Relaxed structures from a DFT study of interstitial H near the interface of SiO2 on the polar faces of 4H-SiC

They can include metastable forms and reference structures, such as a clean host or a free molecule. Learned potentials proposed many of the starting structures, and made any amorphous part.

A periodic cell (C91H9O63Si120, charge +1), relaxed in r2SCAN:
283
Lattice="11.0972 0 0 -0.4268 11.089 0 -0.8096 0.6209 25.9901" pbc="T T T"
C 4.065 4.63 0.5
C 4.936 1.628 0.634
C 3.173 7.624 0.621
C 7.96 1.039 0.727
C 0.974 5.299 0.72
C 6.16 6.861 0.695
C 8.277 9.025 0.695
C 2.318 10.558 0.749
C 10.851 0.109 0.755
C 1.887 2.379 0.751
C 10.013 3.049 0.774
C 7.034 3.888 0.772
C 9.184 6.065 0.809
C 0.184 8.287 0.796
C 5.305 9.812 0.776
Si 3.628 2.893 1.225
Si 2.756 5.85 1.163
Si 6.597 2.173 1.341
Si 5.741 5.127 1.291
Si 7.855 7.319 1.347
Si 4.879 8.083 1.329
Si 1.896 8.816 1.336
Si 7.034 10.319 1.265
Si 1.46 0.659 1.372
Si 0.606 3.576 1.375
Si 8.738 4.315 1.385
Si -0.224 6.583 1.429
Si 9.985 9.497 1.371
Si 4.035 11.039 1.354
Si 9.633 1.363 1.486
C 2.752 5.841 3.12
C 6.594 2.149 3.23
C 3.621 2.895 3.156
C 5.729 5.11 3.192
C 7.876 7.317 3.23
C 4.879 8.07 3.213
C 1.905 8.803 3.226
C 7.034 10.31 3.186
C 4.035 11.034 3.235
C 1.468 0.666 3.253
C 9.602 1.386 3.323
C 0.619 3.607 3.255
C 8.736 4.354 3.258
C -0.221 6.57 3.284
C 10 9.52 3.253
Si 3.185 1.177 3.849
Si 5.31 3.385 3.836
Si 2.341 4.123 3.813
Si 7.439 5.593 3.85
Si 4.449 6.339 3.818
Si 1.497 7.07 3.845
Si 6.592 8.569 3.832
Si 6.171 0.427 3.854
Si 0.21 1.894 3.913
Si 8.298 2.631 3.884
Si 10.445 4.842 3.886
Si 9.582 7.803 3.883
Si 3.607 9.305 3.859
Si 0.619 10.025 3.874
Si 8.726 10.75 3.892
C 5.312 3.38 5.741
C 2.342 4.125 5.73
C 7.442 5.595 5.745
C 4.453 6.342 5.726
C 1.493 7.072 5.745
C 6.59 8.565 5.735
C 6.169 0.417 5.751
C 3.183 1.172 5.756
C 0.2 1.897 5.791
C 8.296 2.631 5.768
C 10.442 4.849 5.768
C 9.584 7.807 5.769
C 3.607 9.303 5.757
C 0.621 10.029 5.772
C 8.724 10.755 5.776
Si 1.48 0.668 6.398
Si 9.578 1.395 6.383
Si 6.585 2.138 6.374
Si 3.612 2.893 6.381
Si 0.639 3.628 6.378
Si 8.727 4.361 6.371
Si 5.729 5.11 6.358
Si 2.762 5.843 6.377
Si -0.217 6.578 6.369
Si 7.864 7.327 6.361
Si 4.884 8.066 6.367
Si 1.907 8.798 6.385
Si 10.01 9.532 6.395
Si 7.015 10.278 6.391
Si 4.036 11.026 6.385
C 5.725 5.113 8.247
C 7.861 7.334 8.242
C 1.477 0.672 8.293
C 9.576 1.394 8.261
C 6.581 2.13 8.263
C 3.612 2.888 8.287
C 0.643 3.63 8.262
C 8.729 4.36 8.254
C 2.758 5.843 8.282
C -0.214 6.583 8.251
C 4.885 8.066 8.268
C 1.905 8.799 8.281
C 10.01 9.538 8.285
C 7.013 10.282 8.289
C 4.033 11.023 8.287
Si 6.991 3.861 8.841
Si 9.161 6.117 8.831
Si 7.873 0.92 8.915
Si 4.881 1.655 8.936
Si 1.908 2.403 8.924
Si 10.037 3.109 8.853
Si 4.032 4.611 8.917
Si 1.052 5.349 8.912
Si 6.163 6.833 8.889
Si 3.187 7.568 8.914
Si 0.195 8.303 8.901
Si 8.295 9.048 8.904
Si 5.308 9.787 8.918
Si 2.329 10.526 8.913
Si -0.666 11.268 8.909
C 10.047 3.099 10.72
C 6.981 3.853 10.699
C 9.159 6.123 10.686
C 7.875 0.925 10.833
C 1.904 2.412 10.837
C 4.035 4.613 10.834
C 1.05 5.347 10.832
C 6.164 6.833 10.794
C 3.19 7.571 10.829
C 0.189 8.299 10.799
C 8.293 9.048 10.806
C 5.307 9.788 10.831
C 2.324 10.528 10.808
C -0.671 11.277 10.808
C 4.878 1.655 10.872
Si 8.729 4.358 11.113
Si 1.469 0.678 11.415
Si 5.767 5.097 11.398
Si -0.26 6.565 11.405
Si 7.879 7.304 11.396
Si 1.892 8.803 11.417
Si 10.01 9.546 11.404
Si 7.018 10.282 11.443
Si 9.584 1.429 11.456
Si 6.603 2.167 11.454
Si 3.597 2.904 11.501
Si 0.601 3.625 11.461
Si 2.763 5.848 11.461
Si 4.899 8.063 11.459
Si 4.019 11.004 11.474
C 8.735 4.344 12.841
C 1.472 0.679 13.28
C 5.81 5.087 13.293
C -0.289 6.539 13.318
C 7.895 7.277 13.304
C 1.872 8.8 13.299
C 10.012 9.562 13.284
C 7.017 10.281 13.342
C 9.579 1.456 13.446
C 6.615 2.18 13.397
C 0.561 3.629 13.424
C 2.784 5.865 13.385
C 4.914 8.061 13.419
C 4.016 10.989 13.406
C 3.578 2.925 13.476
Si 7.635 5.442 13.817
Si 8.353 2.883 13.896
Si 10.191 4.796 13.868
Si 4.554 6.307 13.938
Si 1.416 7.078 13.904
Si 9.591 7.819 13.864
Si 0.612 10.049 13.896
Si 8.724 10.783 13.941
Si 6.167 0.433 13.967
Si 3.157 1.152 13.971
Si 0.22 1.877 14.002
Si 5.342 3.414 13.967
Si 2.24 4.197 14.05
Si 6.656 8.532 13.969
Si 3.55 9.231 14.001
C 8.716 4.41 15.168
H 1.26 7.169 15.355
O 9.515 7.948 15.502
O 6.055 0.424 15.593
O 2.959 1.024 15.609
O 5.502 3.629 15.609
O 4.827 6.209 15.602
O 6.948 8.557 15.635
O 3.323 8.951 15.649
O 0.68 10.202 15.553
O 8.71 10.519 15.58
O 0.427 1.658 15.669
O 1.982 4.496 15.675
Si 8.469 9.011 16.145
Si 1.529 0.547 16.228
H 8.699 4.45 16.254
Si 5.185 4.903 16.539
H 5.185 7.728 16.933
Si 6.217 0.808 17.133
H 10.396 1.771 17.079
Si 2.383 5.117 17.115
O 2.457 6.754 17.14
Si 2.986 8.264 17.061
O 7.448 1.826 17.309
O 3.871 4.576 17.422
O 4.649 8.171 17.634
O 4.874 1.494 17.729
O 6.249 5.315 17.684
O 8.722 8.97 17.719
O 1.225 11.489 17.834
O 10.016 1.552 17.943
O 6.082 10.465 17.896
O 2.215 9.141 18.143
O 1.489 4.589 18.347
Si 8.61 2.171 18.387
O 8.711 3.791 18.536
O 8.927 6.494 18.714
Si 5.627 9.153 18.679
Si 8.395 7.999 18.962
Si 1.464 10.348 18.975
Si 4.54 2.22 19.145
O 6.761 8.099 19.069
O 2.979 2.602 19.283
Si 5.873 5.037 19.287
O 5.48 3.482 19.429
Si 8.696 5.086 19.509
O 0.044 9.964 19.617
Si 1.87 3.705 19.675
O 8.159 1.445 19.764
H 4.818 5.935 19.752
O 4.658 9.502 19.876
O 0.512 3.001 20.205
O 7.218 5.245 20.158
O 2.434 10.714 20.236
O 4.962 1.128 20.253
O 9.016 8.606 20.301
O 9.803 4.889 20.656
Si 4.005 10.763 20.678
Si 10.091 9.695 20.829
O 2.434 4.65 20.888
Si 8.669 1.174 21.274
Si -0.524 3.615 21.311
O 9.278 11.01 21.296
O 9.499 2.496 21.72
O 1.056 6.7 21.755
O -0.219 9.027 22.068
O 7.348 0.917 22.189
Si 1.654 5.252 22.191
O 4.568 10.614 22.178
O 0.41 4.222 22.505
Si 0.2 7.638 22.765
Si 5.629 11.507 23.059
O 9.966 6.801 23.199
O 2.539 5.508 23.515
O 5.185 1.544 23.783
O 1.15 7.921 24.045
O 8.838 4.46 24.088
O 4.129 3.697 24.215
O 9.757 2.028 24.306
O 5.086 5.991 24.305
O 3.942 8.186 24.261
O 6.679 8.248 24.27
O 2.392 10.121 24.322
O 8.709 10.374 24.322
O 6.164 10.652 24.301
O -0.001 11.237 24.322
O 2.613 1.59 24.359
Si 9.589 5.879 24.47
Si 3.691 5.171 24.611
Si 4.074 2.2 24.739
Si 5.325 7.513 24.819
Si 2.449 8.567 24.766
Si 7.321 9.667 24.835
Si 1.498 11.321 24.898
Si 9.633 11.625 24.882
Si 8.794 3.123 25.038
O 7.434 2.146 25.314
O -0.092 5.67 25.278
O 8.544 6.763 25.349
H 0.995 3.011 25.646
H 6.257 4.498 25.668
H -0.646 8.861 25.691
H 4.462 10.443 25.674

A periodic cell (C91H9O63Si120, charge +1), relaxed in r2SCAN:
283
Lattice="11.0972 0 0 -0.4268 11.089 0 -0.8096 0.6209 25.9901" pbc="T T T"
C 4.059 4.625 0.505
C 4.929 1.623 0.633
C 3.169 7.613 0.633
C 7.955 1.028 0.73
C 1.881 2.368 0.749
C 0.966 5.288 0.722
C 6.155 6.851 0.699
C 8.273 9.014 0.698
C 2.314 10.545 0.748
C 10.847 0.098 0.753
C 10.008 3.036 0.775
C 7.027 3.876 0.774
C 9.176 6.052 0.81
C 0.178 8.275 0.799
C 5.3 9.802 0.773
Si 3.621 2.885 1.222
Si 2.748 5.84 1.165
Si 6.59 2.161 1.34
Si 5.734 5.117 1.291
Si 7.849 7.308 1.347
Si 4.874 8.072 1.33
Si 1.89 8.805 1.337
Si 7.028 10.308 1.261
Si 4.029 11.03 1.348
Si 1.455 0.647 1.367
Si 0.6 3.564 1.373
Si 8.731 4.302 1.383
Si -0.232 6.571 1.428
Si 9.979 9.486 1.369
Si 9.628 1.35 1.484
C 2.74 5.826 3.122
C 6.583 2.134 3.23
C 3.61 2.881 3.155
C 5.719 5.095 3.192
C 7.866 7.303 3.232
C 4.869 8.056 3.214
C 1.894 8.789 3.228
C 7.024 10.295 3.185
C 4.025 11.02 3.232
C 1.459 0.651 3.252
C 9.592 1.371 3.322
C 0.609 3.591 3.255
C 8.726 4.339 3.258
C -0.232 6.555 3.284
C 9.99 9.505 3.253
Si 3.174 1.161 3.845
Si 5.298 3.37 3.834
Si 2.33 4.108 3.812
Si 7.428 5.577 3.847
Si 4.437 6.324 3.816
Si 1.486 7.055 3.843
Si 6.581 8.554 3.83
Si 6.16 0.412 3.851
Si 0.2 1.878 3.91
Si 8.287 2.615 3.881
Si 10.435 4.826 3.883
Si 9.571 7.787 3.881
Si 3.596 9.291 3.856
Si 0.608 10.01 3.871
Si 8.715 10.734 3.889
C 6.154 0.398 5.749
C 5.297 3.361 5.74
C 2.328 4.105 5.729
C 7.427 5.576 5.743
C 4.438 6.324 5.725
C 1.478 7.054 5.745
C 6.574 8.546 5.733
C 3.169 1.153 5.754
C 0.186 1.878 5.79
C 8.282 2.613 5.766
C 10.429 4.83 5.767
C 9.57 7.788 5.767
C 3.592 9.285 5.756
C 0.605 10.011 5.771
C 8.709 10.736 5.774
Si 1.466 0.649 6.395
Si 9.563 1.377 6.378
Si 6.569 2.118 6.369
Si 3.596 2.873 6.378
Si 0.625 3.608 6.374
Si 8.713 4.342 6.365
Si 5.713 5.092 6.353
Si 2.747 5.824 6.374
Si -0.232 6.559 6.365
Si 7.849 7.308 6.355
Si 4.868 8.047 6.364
Si 1.891 8.78 6.38
Si 9.994 9.512 6.391
Si 6.999 10.258 6.385
Si 4.02 11.007 6.381
C 8.713 4.339 8.249
C 5.705 5.091 8.243
C -0.233 6.561 8.249
C 7.842 7.312 8.237
C 1.459 0.649 8.293
C 9.557 1.373 8.257
C 6.561 2.107 8.258
C 3.591 2.864 8.286
C 0.626 3.606 8.261
C 2.738 5.819 8.279
C 4.864 8.043 8.268
C 1.885 8.778 8.277
C 9.989 9.515 8.284
C 6.994 10.26 8.283
C 4.013 11 8.287
Si 10.019 3.088 8.847
Si 6.973 3.839 8.829
Si 9.14 6.096 8.826
Si 7.853 0.896 8.908
Si 4.861 1.632 8.931
Si 1.888 2.378 8.925
Si 4.011 4.585 8.914
Si 1.032 5.324 8.907
Si 6.145 6.81 8.883
Si 3.162 7.544 8.908
Si 0.177 8.28 8.895
Si 8.27 9.025 8.897
Si 5.289 9.765 8.914
Si 2.31 10.501 8.912
Si -0.686 11.247 8.899
C 10.028 3.077 10.716
C 6.963 3.83 10.681
C 9.136 6.103 10.682
C 7.854 0.899 10.826
C 4.01 4.58 10.833
C 1.027 5.318 10.825
C 6.142 6.807 10.788
C 3.155 7.543 10.82
C 0.165 8.274 10.796
C 8.262 9.023 10.803
C 5.286 9.762 10.826
C 2.3 10.499 10.814
C -0.696 11.253 10.8
C 4.855 1.628 10.867
C 1.88 2.379 10.85
Si 8.707 4.336 11.102
Si 1.44 0.643 11.411
Si 9.56 1.409 11.445
Si 6.583 2.148 11.434
Si 5.747 5.068 11.382
Si -0.282 6.536 11.397
Si 7.855 7.279 11.402
Si 4.864 8.033 11.441
Si 1.864 8.774 11.419
Si 9.977 9.521 11.372
Si 6.992 10.26 11.447
Si 3.575 2.869 11.509
Si 0.578 3.601 11.463
Si 2.737 5.816 11.456
Si 4.002 10.976 11.472
C 8.713 4.325 12.829
C 9.96 9.537 13.249
C 1.431 0.633 13.305
C 5.785 5.054 13.262
C -0.313 6.51 13.303
C 7.867 7.259 13.335
C 1.837 8.772 13.333
C 9.554 1.435 13.432
C 6.598 2.165 13.352
C 0.542 3.606 13.435
C 2.756 5.828 13.371
C 4.864 8.021 13.354
C 6.986 10.259 13.367
C 4 10.95 13.399
C 3.549 2.87 13.506
Si 7.604 5.412 13.81
Si 9.567 7.792 13.848
Si 0.549 10.001 13.823
Si 8.323 2.864 13.878
Si 10.163 4.773 13.863
Si 4.529 6.273 13.905
Si 1.391 7.028 13.92
Si 8.684 10.766 13.928
Si 6.14 0.438 13.959
Si 3.133 1.079 13.977
Si 0.188 1.862 13.999
Si 5.328 3.384 13.954
Si 6.581 8.505 13.957
Si 3.544 9.191 14.025
Si 2.228 4.17 14.072
C 8.685 4.384 15.156
H 1.259 7.093 15.374
O 4.827 6.167 15.544
O 9.753 7.999 15.478
O 6.016 0.602 15.561
O 2.882 0.764 15.596
O 5.525 3.609 15.58
O 6.621 8.54 15.596
O 3.325 8.931 15.648
O 8.83 10.554 15.575
O 0.429 1.651 15.675
O 2.014 4.48 15.695
O 0.3 10.126 15.697
H 6.114 7.852 16.045
H 8.659 4.422 16.241
Si 9.808 9.435 16.199
Si 1.455 0.534 16.305
Si 5.223 4.897 16.505
Si 6.234 0.954 17.106
H 10.431 1.946 17.116
Si 2.459 5.137 17.123
O 2.57 6.756 17.129
Si 3.177 8.264 17.134
O 7.476 1.97 17.292
O 3.936 4.551 17.414
O 6.336 5.305 17.595
O 4.907 1.667 17.719
O 9.593 9.15 17.745
O 4.674 8.303 17.758
O 6.111 10.624 17.804
O 10.025 1.595 17.919
O 1.203 11.478 17.882
O 2.129 9.104 18.049
Si 8.639 2.273 18.381
O 1.567 4.6 18.355
O 8.829 3.891 18.487
Si 5.798 9.216 18.505
O 9.189 6.612 18.601
O 7.153 8.335 18.568
Si 8.751 8.17 18.774
Si 1.606 10.317 18.999
Si 4.652 2.325 19.187
Si 5.989 5.146 19.216
O 3.082 2.659 19.39
Si 8.846 5.23 19.412
O 5.573 3.607 19.485
H 4.951 6.081 19.646
Si 1.947 3.759 19.708
O 8.202 1.555 19.764
O 0.262 10.07 19.834
O 7.359 5.44 20.02
O 5.201 9.59 19.956
O 2.77 10.641 20.075
O 5.156 1.199 20.225
O 0.585 3.048 20.222
O 9.143 8.71 20.234
O 9.905 4.982 20.598
Si 4.311 10.777 20.605
O 2.469 4.752 20.901
Si -0.934 9.783 20.89
Si 8.713 1.268 21.275
Si -0.472 3.696 21.288
O 9.323 11.103 21.299
O 9.537 2.599 21.71
O 1.059 6.786 21.775
O 7.415 1.011 22.225
Si 1.673 5.339 22.196
O -0.282 9.078 22.186
O 4.658 10.686 22.175
O 0.437 4.299 22.504
Si 0.17 7.669 22.806
Si 5.692 11.57 23.075
O 9.952 6.791 23.206
O 2.549 5.585 23.528
O 5.226 1.589 23.806
O 8.827 4.449 24.092
O 1.111 7.918 24.103
O 4.063 3.7 24.203
O 9.748 2.013 24.298
O 5.099 5.976 24.32
O 3.928 8.159 24.27
O 6.663 8.257 24.272
O 2.393 10.101 24.325
O 8.727 10.348 24.328
O 6.2 10.689 24.313
O 0.004 11.239 24.322
O 2.629 1.564 24.352
Si 9.578 5.866 24.472
Si 3.684 5.182 24.614
Si 4.073 2.203 24.735
Si 5.321 7.505 24.821
Si 2.439 8.55 24.778
Si 7.324 9.665 24.836
Si 1.503 11.305 24.894
Si 9.634 11.612 24.878
Si 8.792 3.109 25.036
O 7.435 2.135 25.321
O -0.105 5.651 25.284
O 8.532 6.751 25.351
H 0.989 3 25.644
H 6.25 4.487 25.669
H -0.652 8.85 25.694
H 4.459 10.43 25.67

A periodic cell (C91H9O63Si120, charge +1), relaxed in r2SCAN:
283
Lattice="11.0972 0 0 -0.4268 11.089 0 -0.8096 0.6209 25.9901" pbc="T T T"
C 4.061 4.634 0.503
C 4.931 1.635 0.635
C 3.169 7.624 0.618
C 7.961 1.039 0.725
C 0.97 5.302 0.72
C 6.156 6.862 0.692
C 8.272 9.029 0.682
C 2.317 10.558 0.748
C 10.85 0.111 0.751
C 1.886 2.381 0.751
C 10.013 3.051 0.776
C 7.033 3.888 0.77
C 9.18 6.066 0.813
C 0.181 8.287 0.794
C 5.305 9.815 0.771
Si 3.625 2.897 1.225
Si 2.753 5.852 1.162
Si 6.596 2.173 1.335
Si 5.739 5.128 1.286
Si 7.851 7.322 1.341
Si 4.877 8.084 1.322
Si 1.894 8.816 1.332
Si 7.033 10.32 1.26
Si 4.033 11.041 1.348
Si 1.459 0.659 1.368
Si 0.606 3.578 1.372
Si 8.737 4.315 1.383
Si -0.227 6.584 1.428
Si 9.98 9.498 1.362
Si 9.633 1.363 1.483
C 2.751 5.839 3.12
C 6.595 2.146 3.227
C 3.621 2.893 3.156
C 5.73 5.108 3.19
C 7.875 7.317 3.227
C 4.878 8.068 3.209
C 1.905 8.801 3.225
C 9.999 9.517 3.249
C 7.035 10.307 3.184
C 4.035 11.031 3.232
C 1.469 0.663 3.252
C 9.603 1.383 3.321
C 0.62 3.605 3.254
C 8.736 4.351 3.258
C -0.221 6.568 3.284
Si 6.172 0.424 3.849
Si 3.186 1.173 3.846
Si 5.311 3.382 3.832
Si 2.342 4.121 3.811
Si 7.439 5.59 3.845
Si 4.449 6.337 3.814
Si 1.498 7.067 3.843
Si 6.592 8.566 3.827
Si 0.212 1.891 3.909
Si 8.299 2.627 3.88
Si 10.447 4.839 3.883
Si 9.582 7.8 3.879
Si 3.607 9.302 3.855
Si 0.619 10.021 3.869
Si 8.727 10.746 3.887
C 6.172 0.409 5.748
C 5.316 3.374 5.739
C 2.346 4.118 5.73
C 7.444 5.59 5.742
C 4.456 6.336 5.724
C 1.496 7.066 5.744
C 6.591 8.558 5.733
C 3.187 1.165 5.755
C 0.204 1.89 5.789
C 8.3 2.624 5.765
C 10.446 4.843 5.766
C 9.586 7.8 5.768
C 3.609 9.296 5.756
C 0.623 10.021 5.771
C 8.726 10.747 5.774
Si 1.484 0.66 6.395
Si 9.582 1.388 6.377
Si 6.588 2.13 6.368
Si 3.615 2.885 6.377
Si 0.643 3.621 6.373
Si 8.731 4.355 6.364
Si 5.731 5.104 6.352
Si 2.765 5.837 6.375
Si -0.214 6.572 6.365
Si 7.866 7.321 6.358
Si 4.886 8.059 6.365
Si 1.91 8.79 6.383
Si 10.012 9.524 6.393
Si 7.017 10.27 6.387
Si 4.039 11.017 6.381
C 8.736 4.351 8.248
C 5.729 5.104 8.243
C -0.209 6.575 8.249
C 7.864 7.325 8.242
C 1.484 0.66 8.293
C 9.582 1.383 8.256
C 6.585 2.119 8.258
C 3.617 2.877 8.285
C 0.648 3.62 8.259
C 2.763 5.833 8.282
C 4.89 8.054 8.271
C 1.911 8.788 8.282
C 10.014 9.526 8.285
C 7.017 10.27 8.287
C 4.039 11.01 8.287
Si 10.043 3.099 8.845
Si 6.998 3.853 8.826
Si 9.166 6.109 8.825
Si 7.88 0.907 8.905
Si 4.886 1.64 8.928
Si 1.913 2.391 8.918
Si 4.037 4.6 8.912
Si 1.056 5.339 8.908
Si 6.167 6.821 8.889
Si 3.192 7.556 8.916
Si 0.202 8.293 8.902
Si 8.299 9.038 8.904
Si 5.312 9.773 8.92
Si 2.336 10.513 8.914
Si -0.66 11.257 8.904
C 10.055 3.086 10.712
C 6.993 3.844 10.682
C 9.166 6.115 10.681
C 7.885 0.91 10.823
C 1.911 2.397 10.834
C 4.043 4.597 10.833
C 1.055 5.333 10.828
C 6.169 6.814 10.802
C 3.196 7.554 10.834
C 0.199 8.287 10.801
C 8.297 9.037 10.812
C 5.314 9.768 10.838
C 2.333 10.511 10.812
C -0.663 11.262 10.803
C 4.885 1.635 10.869
Si 8.74 4.35 11.099
Si 1.476 0.661 11.411
Si 9.594 1.414 11.445
Si 6.616 2.157 11.414
Si 5.777 5.074 11.389
Si -0.254 6.554 11.402
Si 7.886 7.291 11.398
Si 1.902 8.788 11.43
Si 10.018 9.532 11.405
Si 7.021 10.273 11.447
Si 3.604 2.885 11.486
Si 0.607 3.611 11.453
Si 2.766 5.831 11.462
Si 4.903 8.043 11.473
Si 4.027 10.979 11.484
C 8.748 4.34 12.827
C 1.48 0.661 13.273
C 6.638 2.178 13.343
C 5.826 5.053 13.303
C -0.284 6.526 13.312
C 7.9 7.264 13.308
C 1.885 8.782 13.313
C 10.018 9.548 13.282
C 9.591 1.441 13.434
C 0.568 3.61 13.412
C 2.787 5.838 13.385
C 4.923 8.025 13.435
C 7.016 10.282 13.358
C 4.029 10.957 13.43
C 3.588 2.899 13.478
Si 7.654 5.431 13.816
Si 6.171 0.452 13.941
Si 8.382 2.873 13.865
Si 5.351 3.375 13.888
Si 10.207 4.785 13.856
Si 4.555 6.266 13.936
Si 1.419 7.06 13.912
Si 9.598 7.808 13.872
Si 0.622 10.03 13.9
Si 8.737 10.77 13.946
Si 3.158 1.118 13.97
Si 0.232 1.859 13.998
Si 6.66 8.52 13.976
Si 2.241 4.173 14.052
Si 3.559 9.181 14.068
C 8.729 4.393 15.156
H 1.244 7.135 15.355
O 9.519 7.939 15.508
O 0.684 10.197 15.548
O 6.058 0.733 15.578
O 2.964 1.015 15.607
O 4.837 6.03 15.566
O 6.965 8.598 15.622
O 8.738 10.518 15.579
O 0.436 1.645 15.66
O 5.567 3.43 15.706
O 1.991 4.405 15.676
O 3.363 8.863 15.694
Si 1.534 0.532 16.239
H 8.723 4.43 16.243
Si 8.486 9.014 16.159
Si 5.981 1.942 16.625
Si 5.171 4.873 16.621
H 5.994 10.019 16.869
H 10.311 1.71 16.987
Si 2.342 5.061 17.121
O 2.35 6.672 17.083
Si 3.027 8.153 17.141
O 7.385 2.245 17.277
O 3.846 4.529 17.445
O 4.771 1.895 17.645
O 6.28 5.135 17.738
O 8.689 8.968 17.731
O 9.869 1.462 17.812
O 5.903 10.162 17.817
O 1.231 11.485 17.838
O 4.448 7.923 17.875
O 2.052 9.057 18.057
O 1.468 4.49 18.348
Si 8.607 2.268 18.361
O 8.932 3.848 18.56
Si 5.501 8.846 18.681
O 9.018 6.526 18.75
Si 1.457 10.285 18.942
Si 8.365 7.993 18.977
O 6.751 7.89 19.063
Si 4.518 2.272 19.211
O 2.955 2.568 19.439
Si 5.922 5.025 19.38
Si 8.802 5.127 19.541
O 0.032 9.997 19.634
O 8.126 1.544 19.721
O 5.423 3.516 19.653
Si 1.835 3.687 19.728
H 4.911 5.987 19.795
O 5.03 1.007 20.035
O 4.836 9.4 20.029
O 7.312 5.192 20.174
O 2.502 10.605 20.153
O 0.48 2.986 20.266
O 8.954 8.666 20.304
Si 4.069 10.691 20.608
O 9.868 4.955 20.729
Si 10.05 9.739 20.816
O 2.383 4.692 20.897
Si 8.627 1.23 21.233
O 9.247 11.076 21.254
Si -0.534 3.635 21.37
O 9.438 2.549 21.732
O 1.02 6.731 21.771
O 7.31 0.963 22.15
O -0.281 9.063 22.072
Si 1.626 5.289 22.213
O 4.496 10.733 22.165
O 0.413 4.23 22.564
Si 0.16 7.68 22.766
Si 5.607 11.546 23.038
O 9.939 6.828 23.211
O 2.531 5.565 23.522
O 5.215 1.587 23.822
O 1.116 7.962 24.047
O 8.837 4.465 24.09
O 4.073 3.707 24.204
O 9.776 2.038 24.306
O 5.086 5.985 24.31
O 3.93 8.173 24.259
O 6.672 8.249 24.268
O 2.407 10.126 24.331
O 8.701 10.387 24.314
O 6.155 10.652 24.252
O 0 11.228 24.323
O 2.612 1.586 24.358
Si 9.582 5.888 24.471
Si 3.676 5.187 24.61
Si 4.063 2.213 24.74
Si 5.319 7.512 24.813
Si 2.439 8.568 24.759
Si 7.307 9.679 24.814
Si 1.499 11.318 24.895
Si 9.634 11.628 24.875
Si 8.803 3.125 25.036
O 7.453 2.136 25.315
O -0.097 5.68 25.278
O 8.532 6.761 25.355
H 0.996 3.012 25.645
H 6.257 4.5 25.665
H -0.646 8.858 25.689
H 4.464 10.446 25.668
